Relaxed surfaces of Sc4SbS2 (Cmcm)

Miller indices refer to the conventional cell with roughly a = 3.8 Å, b = 12.1 Å, c = 12.4 Å. A slab's termination, or an adsorbate's site, needn't be the most stable one. Unless it was free, the lattice is the bulk crystal's, which may come from another functional.

A (045) slab (24 S, 12 Sb and 48 Sc atoms), relaxed in r2SCAN with the first 35 atoms held:
84
Lattice="3.8145 0 0 1.9072 39.1092 0 0 0 27.5489" pbc="T T F"
S 1.907 4.694 11.562
Sb 3.814 8.455 11.57
S 3.814 12.388 11.719
Sc 1.907 25.831 11.924
Sc 3.814 28.685 12.121
Sc 1.907 14.092 12.181
Sc 1.907 38.608 12.24
Sc 1.907 2.352 12.437
S 3.814 15.796 12.642
Sb 3.814 19.729 12.791
S 1.907 23.489 12.799
Sc 3.814 5.489 13.138
Sc 1.907 17.471 13.08
Sc 3.814 32.616 13.197
S 3.814 26.598 13.477
Sb 1.907 30.358 13.486
S 1.907 34.291 13.635
Sc 1.907 8.625 13.84
Sc 3.814 11.479 14.037
Sc 3.814 35.995 14.096
Sc 1.907 21.402 14.155
Sc 3.814 24.255 14.352
S 1.907 37.699 14.557
Sb 3.814 2.523 14.706
S 1.907 6.283 14.715
Sc 1.907 0.265 14.996
Sc 3.814 15.41 15.112
Sc 1.907 27.392 15.054
S 3.814 9.392 15.393
Sb 1.907 13.152 15.402
S 1.907 17.085 15.55
Sc 3.814 30.529 15.755
Sc 3.814 18.789 16.012
Sc 1.907 33.382 15.952
Sc 1.907 4.196 16.071
Sc 3.814 5.798 7.547
S 1.907 7.579 7.635
Sb 1.907 3.546 7.82
Sc 3.814 21.296 8.151
Sc 1.907 23.952 8.376
S 1.907 10.992 8.627
Sc 3.814 9.158 8.701
S 3.814 18.883 8.906
Sc 3.814 12.708 9.231
Sb 1.907 14.852 9.208
Sc 1.907 0.915 9.512
Sc 1.907 27.988 9.515
S 1.907 21.873 9.703
Sb 3.814 25.707 9.676
S 3.814 29.671 9.652
Sc 3.814 3.926 10.018
Sc 1.907 6.752 10.116
Sc 3.814 16.682 10.231
Sc 1.907 19.528 10.485
S 3.814 33.036 10.621
Sc 1.907 31.192 10.667
S 3.814 1.602 10.906
Sb 3.814 36.956 10.861
Sc 3.814 22.92 11.102
Sc 1.907 10.665 11.204
Sc 1.907 34.748 11.156
Sc 3.814 7.052 16.267
Sb 1.907 24.439 16.607
S 3.814 28.205 16.593
S 1.907 20.463 16.702
Sc 3.814 22.152 16.774
Sc 1.907 37.346 17.03
Sc 1.907 9.943 17.092
Sb 3.814 35.149 17.226
S 1.907 31.241 17.373
Sc 3.814 1.719 17.525
S 3.814 39.006 17.587
Sc 3.814 13.256 17.715
Sc 1.907 15.921 17.761
Sc 3.814 26.155 17.927
Sc 1.907 28.828 18.15
Sc 3.814 32.473 18.361
Sb 1.907 7.159 18.507
S 3.814 10.933 18.52
S 1.907 3.225 18.554
Sc 3.814 4.897 18.69
S 1.907 13.957 19.31
Sc 3.814 8.874 19.845
Sc 1.907 11.528 20.055
